Relaxed point defects in Nb2O5 (P41212)

Each is one defect in a periodic cell, named by the atoms that it adds and removes. Nearby atoms may have rearranged, and its site needn't be the most stable one. Unless it was free, the lattice is the bulk crystal's, which may come from another functional.

O in place of one Nb atom (Nb63O161, charge -2, atomic moments summing to 0.9 μB), loosely relaxed in r2SCAN:
224
Lattice="7.8023 7.8023 0 -7.8023 7.8023 0 0 0 25.7025" pbc="T T T"
O 0.965 5.04 0.018
O -3.029 8.821 0.013
O 1.009 8.781 0.006
O -5.757 9.341 0.839
O -5.094 8.788 1.789
O -0.734 1.017 1.856
O -4.798 4.85 1.887
Nb -2.731 4.908 1.9
O 3.001 4.968 1.886
O -0.93 5.109 1.887
Nb -2.69 8.806 1.909
O -0.924 8.802 1.865
Nb 1.303 8.845 1.934
Nb 5.331 8.808 1.917
O 3.079 8.864 1.868
O -0.921 12.612 1.871
Nb -2.732 12.71 1.892
Nb 1.179 12.761 1.944
Nb 1.171 4.941 1.952
O -2.785 2.977 2.378
O 0.91 3.124 2.448
O -3.021 6.888 2.358
O 1.023 6.935 2.414
O 4.969 6.854 2.366
O -2.983 10.744 2.351
O 0.976 10.747 2.394
O 0.977 14.575 2.441
O -2.993 4.925 4.044
O 4.813 4.902 4.038
O -3.124 8.815 3.988
O 4.924 8.813 4.04
O 0.92 5.024 4.083
O 0.969 8.84 4.054
O 0.922 12.658 4.073
Nb 0.711 2.928 4.386
Nb 0.721 14.755 4.383
O 0.89 1.039 4.471
O 2.796 3.035 4.526
Nb -3.198 6.847 4.527
O 6.711 6.794 4.532
Nb 0.711 6.897 4.53
O 2.838 6.931 4.531
Nb 4.648 6.863 4.512
O -1.114 6.987 4.497
O -1.113 10.679 4.515
O 2.834 10.726 4.494
Nb 4.645 10.746 4.513
Nb -3.204 10.767 4.519
Nb 0.71 10.782 4.526
O -1.099 3.064 4.592
O -5.004 6.812 4.581
O 0.962 3.243 6.386
O -2.951 6.887 6.425
O 0.91 6.86 6.45
O 4.815 6.889 6.424
O -2.995 10.748 6.421
O 4.764 10.745 6.427
O 0.931 10.805 6.445
O 0.901 14.498 6.404
O 0.962 1.071 8.242
Nb 0.965 3.164 8.212
Nb -6.845 7.036 8.203
Nb -2.939 3.153 8.308
O -2.942 4.967 8.325
O 4.865 4.966 8.323
Nb 0.962 7.03 8.323
Nb -2.943 7.055 8.318
Nb 4.868 7.056 8.312
Nb 0.962 10.948 8.325
Nb -2.948 10.956 8.311
O -2.922 8.868 8.372
O 0.956 8.853 8.405
O 4.865 8.867 8.377
O 0.964 4.969 8.538
O 0.969 12.755 8.488
O -0.99 2.96 8.774
O 2.909 2.952 8.786
O -4.896 6.871 8.778
O -0.993 6.858 8.816
O 2.911 6.863 8.81
O 6.815 6.865 8.783
O -0.995 10.762 8.805
O 2.908 10.752 8.81
O 0.96 2.833 10.5
O -2.95 6.757 10.471
O 0.96 6.849 10.54
O 4.866 6.756 10.47
O -6.842 6.86 10.49
O -2.949 10.735 10.472
O 0.957 10.651 10.516
O 4.862 10.733 10.472
Nb -0.971 2.699 10.925
Nb -4.91 6.602 10.925
Nb -4.905 10.5 10.93
Nb -0.997 10.502 10.946
Nb 2.924 10.502 10.95
Nb -0.963 14.41 10.929
O -0.981 4.789 10.976
O 2.894 4.789 10.97
Nb -0.984 6.601 10.951
Nb 2.919 6.599 10.951
O -4.819 8.69 10.974
O -1.067 8.693 10.977
O 2.976 8.692 10.978
O 6.734 8.692 10.956
O -0.97 12.597 10.966
O 2.883 12.592 10.957
O -1.021 2.881 12.845
O 2.885 2.898 12.848
O -4.92 6.78 12.845
O 6.784 6.8 12.846
O -1.033 6.796 12.861
O 2.908 6.792 12.861
O -1.029 10.698 12.858
O 2.898 10.705 12.86
Nb -1.195 2.92 14.728
Nb 2.704 2.927 14.73
Nb -5.098 6.821 14.728
Nb -1.199 6.821 14.746
Nb 2.706 6.826 14.745
Nb 6.607 6.825 14.73
Nb -1.198 10.726 14.743
Nb 2.706 10.726 14.745
O 0.887 2.924 14.772
O -3.016 6.825 14.783
O 0.889 6.833 14.76
O 4.791 6.824 14.782
O -3.014 10.729 14.783
O 0.888 10.72 14.767
O 4.791 10.73 14.779
O 0.888 14.631 14.771
O -1.005 4.869 15.221
O 2.892 4.873 15.222
O -4.908 8.772 15.212
O -1.008 8.772 15.228
O 2.899 8.773 15.229
O 6.793 8.772 15.223
O -1.004 12.674 15.222
O 2.89 12.672 15.224
O -0.943 2.919 16.913
O -4.844 6.822 16.905
O -0.931 6.82 16.912
O 2.96 6.823 16.913
O -4.84 10.724 16.906
O -0.938 10.724 16.916
O 2.966 10.724 16.915
O -0.938 14.626 16.91
Nb -0.747 0.969 17.381
Nb -4.651 4.876 17.383
O -2.834 4.891 17.37
Nb -0.75 4.865 17.382
O 1.065 4.878 17.36
Nb 3.15 4.871 17.382
O -6.735 8.788 17.356
Nb -4.649 8.774 17.363
O -2.833 8.781 17.366
Nb -0.747 8.772 17.38
O 1.068 8.789 17.371
Nb 3.154 8.774 17.388
O 4.97 8.782 17.384
O -2.836 12.685 17.369
Nb -0.75 12.678 17.382
O 1.066 12.684 17.37
O -0.928 4.82 19.279
O 2.951 4.827 19.275
O -4.845 8.716 19.259
O -0.937 8.696 19.277
O 2.965 8.711 19.284
O 6.891 8.706 19.283
O -0.939 12.63 19.276
O 2.966 12.608 19.276
O -1.01 2.803 21.178
Nb -0.979 4.616 21.18
Nb 2.922 4.615 21.176
O -4.921 6.712 21.168
O -0.894 6.699 21.202
O 2.874 6.701 21.195
Nb -4.835 8.521 21.155
Nb -0.939 8.514 21.175
Nb 2.935 8.516 21.185
Nb 6.831 8.522 21.182
O -4.824 10.606 21.151
O -0.994 10.605 21.174
O 2.967 10.607 21.192
Nb -0.971 12.417 21.176
Nb 2.919 12.418 21.178
O -0.913 14.515 21.202
O -2.92 4.855 21.632
O -2.897 8.671 21.627
O 0.995 8.748 21.633
O 4.895 8.674 21.632
O -2.925 12.64 21.627
O 0.98 12.583 21.628
O 0.979 4.699 21.677
O -6.8 8.782 21.685
O -0.967 4.835 23.34
O 2.925 4.832 23.337
O -4.877 4.902 23.329
O -4.84 8.786 23.279
O -0.959 8.769 23.342
O 2.943 8.756 23.344
O -0.974 12.652 23.323
O -0.946 0.999 23.351
O -2.942 2.978 23.707
O 0.984 6.86 23.696
O 4.897 6.875 23.736
O -2.889 10.769 23.731
O 0.996 10.764 23.738
Nb 1.012 1.128 23.783
Nb -2.93 5.058 23.814
Nb 4.872 5.061 23.803
O -2.884 6.878 23.776
Nb 0.991 8.948 23.843
Nb -2.909 8.958 23.823
Nb 4.89 8.966 23.839
Nb 0.965 12.84 23.847
O 0.912 14.668 23.768
Nb 0.971 5.052 23.854
O 0.999 2.913 24.122
O -2.913 4.861 25.687
O -6.276 8.325 25.661
O 4.997 8.801 25.693
O -2.918 12.68 25.68
O 0.983 12.66 25.697

Nb in place of one O atom (Nb65O159, charge +1), loosely relaxed in r2SCAN:
224
Lattice="7.8023 7.8023 0 -7.8023 7.8023 0 0 0 25.7025" pbc="T T T"
O -2.893 4.913 -0.002
O 4.913 4.923 -0.001
Nb -2.731 8.756 1.848
O 2.974 8.76 1.833
O -0.846 0.924 1.866
O -0.891 4.812 1.918
Nb -2.718 4.861 1.873
Nb 1.184 4.867 1.871
O 3.013 4.89 1.941
Nb -6.576 8.763 1.852
O -4.742 8.756 1.944
Nb 1.11 8.762 1.852
Nb 4.93 8.756 1.903
O 3.013 12.578 1.938
Nb -2.719 12.655 1.874
O -0.893 12.702 1.928
Nb 1.185 12.654 1.872
O -0.891 8.738 1.984
O -2.859 2.893 2.425
O 1.112 2.916 2.354
O -6.659 6.797 2.357
O -2.88 6.8 2.352
O 1.026 6.823 2.372
O 4.914 6.817 2.428
O -2.867 10.713 2.353
O 0.999 10.696 2.37
Nb -0.86 0.939 3.878
O 0.878 4.87 4.043
O -2.887 8.754 4.047
O 0.86 12.644 4.044
O -2.942 4.895 4.079
O 1.022 8.761 4.073
O -2.96 12.613 4.082
O 4.729 8.759 4.169
Nb 0.999 2.954 4.532
Nb -3.004 6.841 4.548
O -1.032 6.825 4.503
Nb 0.821 6.827 4.541
O -4.906 6.931 4.487
O -4.92 10.488 4.477
Nb -3.006 10.677 4.55
O -1.045 10.651 4.531
Nb 0.817 10.698 4.54
O 2.837 10.823 4.527
Nb 0.992 14.572 4.52
O -1.028 2.832 4.574
O 2.835 6.673 4.555
Nb 4.659 6.726 4.587
O 6.763 6.837 4.551
Nb 4.659 10.792 4.582
O 0.991 2.928 6.438
O -2.955 6.861 6.429
O 0.928 6.893 6.43
O -6.825 6.973 6.422
O -2.993 10.787 6.426
O 0.942 10.754 6.426
O -2.957 2.996 6.451
O 4.86 6.849 6.451
Nb 0.99 3.172 8.331
O -2.903 4.987 8.339
O 0.994 4.984 8.314
O 4.896 4.983 8.333
Nb -6.81 7.083 8.326
Nb -2.914 7.08 8.345
Nb 0.987 7.075 8.339
O -2.9 8.887 8.301
O 1.002 8.884 8.346
O 4.894 8.886 8.303
Nb -2.919 10.979 8.348
Nb 0.986 10.979 8.333
O 0.995 12.79 8.294
O 0.997 1.086 8.4
Nb -2.912 3.182 8.369
Nb 4.892 7.08 8.367
O -0.961 2.973 8.796
O 2.939 2.978 8.808
O -4.861 6.875 8.798
O -0.965 6.879 8.801
O 2.937 6.873 8.804
O 6.843 6.873 8.794
O -0.965 10.779 8.794
O 2.934 10.783 8.804
O 0.99 2.922 10.491
O -2.914 6.815 10.478
O 0.986 6.777 10.483
O 4.892 6.81 10.485
O -2.913 10.68 10.476
O 0.986 10.716 10.478
O 4.89 10.679 10.486
O 0.992 14.575 10.483
O -0.981 4.785 10.923
O 2.973 4.787 10.933
O -4.867 8.688 10.929
O -0.939 8.687 10.922
O 2.936 8.688 10.923
O 6.862 8.686 10.917
O -0.973 12.588 10.922
O 2.972 12.588 10.929
Nb -0.95 2.693 10.97
Nb -4.862 6.596 10.967
Nb -0.962 6.594 10.967
Nb 2.938 6.596 10.969
Nb -4.865 10.497 10.97
Nb -0.959 10.497 10.964
Nb 2.934 10.497 10.969
Nb -0.949 14.397 10.968
O -1.003 2.88 12.855
O -4.912 6.788 12.853
O -1.01 6.79 12.853
O 2.884 6.794 12.854
O -4.911 10.691 12.856
O -1.012 10.69 12.85
O 2.883 10.689 12.854
O -1.003 14.593 12.852
O 4.785 6.847 14.75
O 4.784 10.747 14.75
Nb -1.207 2.939 14.756
O 0.883 2.948 14.759
Nb 2.694 2.943 14.756
Nb -5.107 6.842 14.753
O -3.018 6.847 14.756
Nb -1.206 6.841 14.753
O 0.883 6.845 14.759
Nb 2.695 6.844 14.756
Nb 6.596 6.844 14.753
O -3.018 10.748 14.757
Nb -1.207 10.746 14.751
O 0.882 10.749 14.758
Nb 2.694 10.743 14.756
O 0.884 14.648 14.759
O -1.01 4.888 15.222
O 2.894 4.89 15.225
O -4.91 8.79 15.223
O -1.008 8.791 15.219
O 2.892 8.79 15.226
O 6.795 8.79 15.224
O -1.009 12.693 15.221
O 2.894 12.691 15.224
O -0.934 2.938 16.902
O -4.834 6.84 16.902
O -0.932 6.839 16.9
O 2.97 6.84 16.904
O -4.833 10.741 16.903
O -0.933 10.742 16.898
O 2.97 10.741 16.903
O -0.934 14.642 16.902
Nb -0.735 0.99 17.381
Nb -4.635 4.892 17.377
O -2.823 4.9 17.364
Nb -0.734 4.891 17.376
O 1.077 4.898 17.366
Nb 3.167 4.892 17.377
O -6.725 8.799 17.367
Nb -4.635 8.792 17.374
O -2.823 8.798 17.363
Nb -0.733 8.794 17.368
O 1.079 8.799 17.366
Nb 3.168 8.793 17.382
O 4.979 8.8 17.36
O -2.823 12.699 17.365
Nb -0.734 12.694 17.376
O 1.078 12.701 17.364
O -0.935 0.937 19.274
O -4.828 4.831 19.272
O -0.93 4.827 19.271
O 2.975 4.836 19.273
O -4.83 8.737 19.27
O -0.929 8.741 19.263
O 2.982 8.734 19.278
O -0.927 12.637 19.271
O -0.989 2.828 21.197
Nb -0.982 4.637 21.162
Nb 2.918 4.637 21.163
O -4.889 6.728 21.187
O -0.994 6.729 21.179
O 2.92 6.729 21.194
Nb -4.889 8.537 21.158
Nb -0.978 8.538 21.151
Nb 2.929 8.539 21.17
Nb 6.815 8.538 21.167
O -4.891 10.63 21.191
O -0.991 10.631 21.184
O 2.913 10.63 21.194
Nb -0.981 12.44 21.162
Nb 2.919 12.439 21.163
O -0.997 14.531 21.184
O -2.93 4.839 21.645
O 0.971 4.844 21.638
O -6.834 8.737 21.635
O -2.93 8.739 21.632
O 0.974 8.737 21.632
O -2.93 12.634 21.648
O 0.971 12.64 21.641
O 4.874 8.742 21.653
O -0.976 0.996 23.331
O -4.878 4.909 23.323
O -0.98 4.916 23.322
O 2.921 4.917 23.323
O -4.87 8.814 23.32
O -0.98 8.818 23.298
O 2.918 8.812 23.34
O -0.98 12.723 23.323
Nb 0.965 1.221 23.783
O -2.935 3.027 23.801
O 0.975 3.031 23.78
Nb -2.933 5.111 23.786
Nb 0.968 5.116 23.785
Nb 4.869 5.116 23.786
O -6.811 6.92 23.769
O -2.936 6.921 23.803
O 0.96 6.925 23.777
O 4.856 6.921 23.795
Nb -2.93 9.015 23.761
Nb 0.967 9.018 23.771
Nb 4.877 9.019 23.81
O -2.938 10.824 23.809
O 0.963 10.827 23.779
Nb 0.969 12.92 23.787
O 0.951 1.005 25.666
O 1.018 4.932 25.693
O -2.835 8.807 25.679
O 0.942 8.815 25.678
O 4.983 8.814 25.696
O 1.01 12.712 25.694

Nb in place of one O atom (Nb65O159, charge +3), loosely relaxed in r2SCAN:
224
Lattice="7.8023 7.8023 0 -7.8023 7.8023 0 0 0 25.7025" pbc="T T T"
O -2.844 4.895 0.026
O 4.857 4.964 0.019
O 0.993 4.854 0.052
O 6.861 8.628 1.659
Nb -6.579 8.67 1.766
Nb 4.818 8.746 1.775
Nb -2.775 8.797 1.846
Nb 1.03 8.777 1.833
Nb 1.194 12.608 1.836
Nb -2.721 4.905 1.888
Nb 1.159 4.856 1.919
O -0.912 8.599 1.945
O 3.02 12.416 1.922
Nb -2.714 12.687 1.873
O -0.9 12.833 1.93
O 2.971 4.655 2.016
O -0.898 4.947 2.039
O -4.771 8.943 1.963
O 2.943 8.958 1.965
O -6.591 6.775 2.311
O -3.02 6.834 2.339
O 1.146 6.808 2.346
O 4.793 6.86 2.392
O -2.733 10.745 2.358
O 0.839 10.706 2.35
O -2.58 2.858 2.473
O 0.723 2.726 2.571
Nb -0.822 1.446 3.59
O 1.002 4.938 4.101
O -3.07 4.951 4.081
O -2.825 8.815 4.063
O 0.938 8.786 4.069
O 4.896 8.846 4.113
O -2.888 12.713 4.095
O 0.927 12.699 4.06
O -1.067 6.818 4.438
O 6.904 7.398 4.387
O -4.896 10.598 4.384
O 2.837 10.762 4.364
O -4.967 7.241 4.485
Nb 0.965 14.602 4.496
Nb 4.682 6.817 4.578
Nb -3.089 6.898 4.554
Nb 0.762 6.875 4.558
O 2.895 6.906 4.623
Nb -2.995 10.729 4.559
Nb 0.825 10.708 4.571
O -1.02 10.779 4.596
Nb 4.64 10.849 4.62
Nb 1.048 3.086 4.724
O -1.012 3.07 4.788
O -2.983 6.818 6.404
O 5.077 6.796 6.404
O 0.882 6.858 6.416
O 1.046 10.724 6.423
O -3.034 10.769 6.418
O 0.934 14.666 6.381
O 1.161 2.805 6.55
O 4.661 10.783 6.467
O 4.91 8.85 8.227
O -2.887 8.85 8.235
O 0.994 4.943 8.267
O 4.888 4.945 8.287
O -2.863 4.95 8.293
Nb -6.801 7.039 8.318
Nb 4.923 7.045 8.334
O 1.008 8.849 8.297
O 1.002 12.746 8.261
O 0.99 1.034 8.386
Nb -2.902 3.145 8.401
Nb 1.016 3.142 8.443
Nb -2.903 7.045 8.354
Nb 1.003 7.042 8.352
Nb -2.898 10.945 8.364
Nb 1.01 10.943 8.355
O -0.953 2.927 8.807
O -4.853 6.838 8.782
O 2.958 6.842 8.757
O -0.956 6.853 8.79
O -0.951 10.745 8.782
O 2.945 10.751 8.834
O -0.944 14.632 8.788
O -4.84 10.733 8.851
O 4.906 6.792 10.447
O 1.006 2.886 10.532
O 1.004 6.748 10.458
O -2.905 6.79 10.461
O -2.888 10.646 10.478
O 4.897 10.646 10.495
O 0.996 10.693 10.48
O 1.001 14.54 10.461
O -0.96 4.758 10.888
O 2.986 4.76 10.896
O -4.852 8.661 10.926
O -0.919 8.66 10.906
O 2.942 8.659 10.904
O 6.874 8.659 10.909
O -0.974 12.56 10.895
O 2.992 12.561 10.915
Nb -0.952 2.664 11.003
Nb -4.86 6.569 10.97
Nb -0.953 6.568 10.967
Nb 2.961 6.568 10.96
Nb -4.825 10.467 11.008
Nb -0.941 10.47 10.983
Nb 2.939 10.467 10.992
Nb -0.942 14.368 10.967
O -1.006 6.75 12.846
O 2.904 6.751 12.84
O -0.997 14.555 12.847
O -1.018 2.866 12.869
O -4.911 6.759 12.85
O -4.87 10.683 12.877
O -1.01 10.665 12.857
O 2.891 10.665 12.866
O 0.881 2.945 14.742
O -3.016 6.846 14.746
O 0.886 6.841 14.739
Nb 2.695 6.829 14.747
O 4.787 6.847 14.742
Nb -1.214 2.934 14.778
Nb 2.689 2.937 14.778
Nb -5.108 6.832 14.755
Nb -1.207 6.828 14.754
Nb 6.596 6.828 14.753
O -3.018 10.741 14.775
Nb -1.212 10.734 14.764
O 0.88 10.749 14.758
Nb 2.687 10.739 14.769
O 4.781 10.743 14.765
O 0.884 14.645 14.755
O -1.01 4.881 15.234
O 2.894 4.884 15.234
O -4.915 8.782 15.229
O -1.005 8.778 15.22
O 2.889 8.78 15.219
O 6.796 8.78 15.227
O -1.011 12.683 15.23
O 2.892 12.686 15.232
O -0.924 2.93 16.905
O -4.828 6.83 16.9
O -0.934 6.829 16.899
O 2.972 6.83 16.892
O -4.84 10.736 16.909
O -0.928 10.733 16.9
O 2.965 10.735 16.904
O -0.935 14.63 16.899
Nb -0.727 0.976 17.363
Nb -4.634 4.886 17.381
O -2.823 4.886 17.376
Nb -0.734 4.885 17.387
O 1.076 4.898 17.375
Nb 3.167 4.889 17.385
O -6.721 8.784 17.379
Nb -4.627 8.783 17.366
O -2.82 8.795 17.357
Nb -0.728 8.782 17.361
O 1.079 8.787 17.359
Nb 3.173 8.782 17.354
O 4.981 8.795 17.363
O -2.826 12.691 17.381
Nb -0.733 12.684 17.379
O 1.077 12.697 17.383
O -4.822 4.836 19.282
O -0.927 4.816 19.287
O 2.961 4.835 19.284
O -4.815 8.727 19.266
O -0.935 8.736 19.261
O 2.956 8.719 19.253
O 6.858 8.733 19.262
O -0.937 12.625 19.28
Nb -4.887 8.533 21.143
Nb -0.998 8.535 21.136
Nb 2.899 8.533 21.127
Nb 6.809 8.532 21.135
O -0.983 2.826 21.232
Nb -0.976 4.635 21.173
Nb 2.908 4.636 21.169
O -4.888 6.726 21.217
O -1.007 6.727 21.199
O 2.918 6.728 21.216
O -4.914 10.629 21.209
O -0.992 10.626 21.221
O 2.904 10.626 21.2
Nb -0.991 12.435 21.162
Nb 2.924 12.436 21.164
O -1.011 14.527 21.207
O -6.84 8.724 21.613
O -2.936 8.743 21.643
O 0.956 8.722 21.633
O 4.857 8.75 21.613
O 0.967 12.636 21.648
O -2.928 4.833 21.673
O 0.966 4.86 21.682
O -2.942 12.624 21.665
O -4.878 4.896 23.336
O -0.981 4.939 23.347
O 2.913 4.907 23.349
O -4.877 8.83 23.305
O -0.987 8.791 23.313
O 2.904 8.818 23.288
O 6.804 8.798 23.311
O -0.987 12.72 23.336
Nb 0.954 1.224 23.723
Nb 0.954 9.012 23.738
Nb 4.849 9.023 23.711
O -2.924 3.022 23.84
O 0.943 3.031 23.805
Nb -2.935 5.117 23.793
Nb 0.964 5.11 23.818
Nb 4.859 5.122 23.786
O -6.825 6.918 23.791
O 4.863 6.924 23.795
Nb -2.943 9.023 23.755
O 0.949 10.813 23.811
Nb 0.962 12.922 23.76
O -2.968 6.924 23.876
O 0.982 6.918 23.9
O -2.919 10.826 23.855
O -6.777 8.798 25.609
O 4.748 8.784 25.633
O -2.87 8.833 25.694
O 1.011 8.84 25.688
O 1.013 12.695 25.686

Nb in place of one O atom (Nb65O159, charge +5), loosely relaxed in r2SCAN:
224
Lattice="7.8023 7.8023 0 -7.8023 7.8023 0 0 0 25.7025" pbc="T T T"
O -2.958 4.925 0.001
O 4.832 4.942 0.01
O 0.828 8.755 0.009
O 0.93 12.742 0.046
O 0.926 5.043 0.054
O -0.407 0.723 0.948
O -5.008 8.786 1.387
O 2.848 8.829 1.732
Nb -2.757 4.852 1.9
Nb 1.136 4.901 1.94
O 2.946 4.861 1.947
O -0.954 4.951 1.932
Nb -2.979 8.746 1.88
O -1.084 8.681 1.944
Nb 0.8 8.765 1.921
Nb 4.628 8.765 1.86
O 2.955 12.507 1.934
Nb 1.152 12.639 1.949
Nb -2.764 12.651 1.912
O -0.951 12.697 1.887
Nb -6.672 8.784 2.124
O -2.807 2.859 2.281
O 0.859 2.908 2.332
O -3.108 6.822 2.312
O 4.886 6.853 2.292
O -3.001 10.69 2.321
O -6.78 6.793 2.412
O 0.971 6.849 2.377
O 0.85 10.682 2.352
O -2.988 4.849 4.031
O 4.82 4.866 4.039
O -3.177 8.756 3.974
O 0.915 8.761 4.043
O 4.777 8.763 3.958
O 0.934 0.961 4.076
O 0.849 4.886 4.076
O 0.84 12.623 4.08
O 2.758 2.929 4.404
O -1.13 6.886 4.431
O 6.693 6.869 4.434
O 2.783 10.694 4.405
O -1.112 2.839 4.504
O -5.032 6.76 4.529
O 2.789 6.808 4.463
Nb 4.608 6.815 4.547
O -1.141 10.606 4.493
Nb 4.602 10.71 4.545
Nb 0.697 2.981 4.619
Nb -3.209 6.794 4.556
Nb 0.691 6.833 4.589
Nb -3.219 10.72 4.552
Nb 0.685 10.68 4.595
Nb 0.696 14.536 4.608
O -3 6.865 6.41
O 0.857 6.863 6.439
O 4.792 6.879 6.402
O -3.086 10.748 6.41
O 4.738 10.741 6.403
O 0.891 10.756 6.439
O 0.893 3.005 6.451
O 0.834 14.624 6.454
O 1.016 1.083 8.247
O 4.923 4.971 8.245
Nb -2.938 3.166 8.333
O -2.887 4.969 8.252
O 1.004 4.981 8.307
Nb -2.926 7.07 8.339
Nb 4.871 7.069 8.335
O -2.888 8.874 8.268
O 1.01 8.881 8.292
O 4.911 8.873 8.273
Nb -2.934 10.969 8.34
O 1.004 12.783 8.303
Nb 0.969 3.181 8.394
Nb -6.83 7.085 8.375
Nb 0.971 7.081 8.366
Nb 0.968 10.982 8.368
O -0.984 2.963 8.806
O 2.927 2.971 8.816
O -4.873 6.873 8.803
O -0.978 6.873 8.811
O 2.928 6.869 8.8
O 6.823 6.882 8.811
O -0.982 10.766 8.802
O 2.925 10.772 8.806
O 0.97 2.87 10.484
O -2.926 6.776 10.464
O 0.975 6.798 10.478
O 4.873 6.776 10.46
O -2.927 10.694 10.463
O 0.972 10.678 10.476
O 4.87 10.695 10.459
O 0.975 14.604 10.476
O -0.941 4.777 10.927
O 2.931 4.777 10.923
O -4.852 8.678 10.941
O -0.963 8.679 10.946
O 2.952 8.678 10.939
O 6.838 8.679 10.948
O -0.943 12.579 10.918
O 2.931 12.58 10.922
Nb -0.996 2.681 10.964
Nb -4.874 6.582 10.963
Nb -0.981 6.582 10.965
Nb 2.924 6.582 10.964
Nb -4.872 10.483 10.969
Nb -0.985 10.485 10.967
Nb 2.923 10.483 10.963
Nb -0.986 14.383 10.958
O -1.055 2.903 12.853
O 2.888 2.906 12.855
O -4.921 6.777 12.856
O -1.041 6.78 12.857
O 2.875 6.776 12.857
O 6.759 6.773 12.85
O -1.047 10.709 12.856
O 2.879 10.703 12.852
Nb -1.226 2.96 14.74
Nb 2.675 2.958 14.741
Nb -5.125 6.84 14.741
Nb 2.678 6.842 14.742
Nb 6.577 6.834 14.737
Nb -1.225 6.851 14.744
Nb -1.226 10.76 14.745
Nb 2.675 10.757 14.739
O 0.866 2.971 14.759
O 0.869 6.848 14.771
O -3.034 6.871 14.788
O 4.77 6.871 14.781
O -3.034 10.747 14.783
O 4.769 10.747 14.783
O 0.867 10.769 14.769
O 0.868 14.648 14.76
O -0.997 0.997 15.229
O -1.027 4.899 15.246
O 2.894 4.9 15.248
O -4.94 8.799 15.229
O -1.006 8.804 15.226
O 2.879 8.797 15.226
O -1.03 12.7 15.249
O 2.893 12.7 15.243
O -0.932 2.95 16.914
O -4.851 6.846 16.922
O -0.93 6.847 16.906
O 2.97 6.845 16.922
O -4.84 10.754 16.891
O -0.942 10.76 16.927
O 2.971 10.753 16.895
O -0.928 14.648 16.89
Nb -0.722 0.998 17.306
Nb -4.623 8.804 17.32
Nb -0.718 8.809 17.327
Nb 3.18 8.804 17.321
Nb -4.635 4.895 17.365
O -2.827 4.92 17.429
Nb -0.734 4.907 17.361
O 1.074 4.919 17.415
Nb 3.166 4.893 17.368
O -6.726 8.814 17.444
O -2.821 8.796 17.369
O 1.085 8.812 17.373
O 4.985 8.814 17.393
O -2.829 12.711 17.442
Nb -0.734 12.713 17.384
O 1.074 12.699 17.407
O 2.952 4.746 19.303
O -0.915 4.823 19.304
O 6.823 8.63 19.257
O -0.921 8.712 19.254
O 2.949 8.824 19.257
O -4.797 8.876 19.263
O 2.963 12.559 19.297
O -0.908 12.795 19.318
O -4.777 6.788 21.145
Nb -4.732 8.605 21.089
Nb -0.889 8.585 21.103
Nb 2.935 8.596 21.09
Nb 6.843 8.604 21.083
Nb -0.91 4.684 21.158
Nb 2.991 4.684 21.161
O 2.97 6.766 21.181
O -0.864 10.705 21.18
Nb -0.892 12.528 21.172
Nb 3.007 12.489 21.157
O -0.9 2.834 21.278
O -0.779 6.755 21.283
O -4.699 10.671 21.414
O 3.085 10.666 21.376
O -0.761 14.621 21.424
O -2.802 8.742 21.625
O 1.065 4.735 21.735
O -2.825 4.895 21.69
O 4.928 8.702 21.675
O -6.738 8.838 21.657
O 1.057 8.808 21.654
O 1.093 12.654 21.716
O -2.825 12.752 21.689
O -0.859 8.924 23.301
O -0.882 4.748 23.416
O 3.016 5.031 23.402
O -4.791 5.127 23.379
O 2.957 8.626 23.39
O -4.694 8.664 23.366
O -0.806 12.661 23.418
O -0.923 1.144 23.469
Nb 1.173 1.206 23.626
Nb 4.794 9.042 23.724
O -2.998 3.023 23.831
Nb 4.904 5.011 23.813
Nb -2.861 5.147 23.829
O 0.992 6.828 23.786
O -2.573 6.95 23.83
Nb 0.985 8.749 23.83
Nb -2.819 8.98 23.801
O -2.771 10.861 23.794
Nb 0.999 4.938 23.873
O 1.302 10.726 23.917
Nb 1.089 12.554 23.852
O 5.44 6.901 23.955
O -6.841 6.993 24.231
O 1.294 2.925 24.259
Nb 7.095 7.613 24.989
O 5.043 8.704 25.677
O -2.821 8.869 25.677
